Relaxed structures: P-3m1 SrZn2P2(0001) on Fd-3m Ge(111)

1 cell of SrZn2P2(0001) on 1 of Ge(111), with [1-210] along [10-1]; the film is strained by −1.7% and −1.7% in the plane and +1.0% along its normal. The learned potential PET-MAD placed the film on the substrate, for up to three pairs of terminations. DFT then relaxed up to 6 Å on each side of the interface, with the rest of the substrate held and the rest of the film rigid, and the same atoms of each slab alone.

The interface (14 Ge, 1 H, 8 P, 4 Sr and 8 Zn atoms), relaxed in r2SCAN+rVV10:
35
Lattice="4.0008 0 0 -2.0004 3.4648 0 0 0 64" pbc="T T F"
H 2.011 1.156 6.543
Ge 2.009 1.157 8.085
Ge 0.008 2.312 8.864
Ge 0.007 2.311 11.309
Ge 0.007 0.001 12.132
Ge 0 0 14.581
Ge 2 1.155 15.397
Ge 2 1.155 17.847
Ge 0 2.31 18.664
Ge 0 2.31 21.114
Ge 0 0 21.93
Ge 3.997 0.002 24.386
Ge 1.997 1.156 25.207
Ge 2.001 1.154 27.668
Ge 0.006 2.305 28.469
Zn 0.002 2.306 30.949
P -1.993 3.457 31.517
Sr 2.007 1.148 33.508
P 0.005 2.304 35.511
Zn -1.991 3.457 36.18
Zn 0.009 2.302 38.025
P -1.991 3.457 38.706
Sr 2.01 1.147 40.678
P 0.009 2.301 42.65
Zn -1.991 3.457 43.331
Zn 0.009 2.302 45.175
P -1.991 3.457 45.856
Sr 2.01 1.147 47.829
P 0.009 2.301 49.801
Zn -1.991 3.457 50.482
Zn 0.009 2.302 52.326
P -1.991 3.456 53.002
Sr 2.009 1.146 54.956
P 0.008 2.3 57.043
Zn -1.993 3.456 57.409

The strained slab of P-3m1 SrZn2P2(0001) alone (8 P, 4 Sr and 8 Zn atoms), relaxed in r2SCAN+rVV10:
20
Lattice="4.0008 0 0 -2.0004 3.4648 0 0 0 40.32" pbc="T T F"
Zn -0.001 2.308 6.999
P 2 3.463 7.359
Sr 2 1.153 9.44
P -0.001 2.308 11.409
Zn 2 3.463 12.087
Zn 0 2.308 13.931
P 2 3.463 14.612
Sr 2 1.153 16.584
P 0 2.308 18.556
Zn 2 3.463 19.237
Zn 0 2.308 21.082
P 2 3.463 21.763
Sr 2 1.153 23.735
P 0 2.308 25.707
Zn 2 3.463 26.388
Zn 0 2.308 28.233
P 2 3.462 28.909
Sr 1.999 1.152 30.863
P -0.002 2.306 32.949
Zn 1.999 3.462 33.315
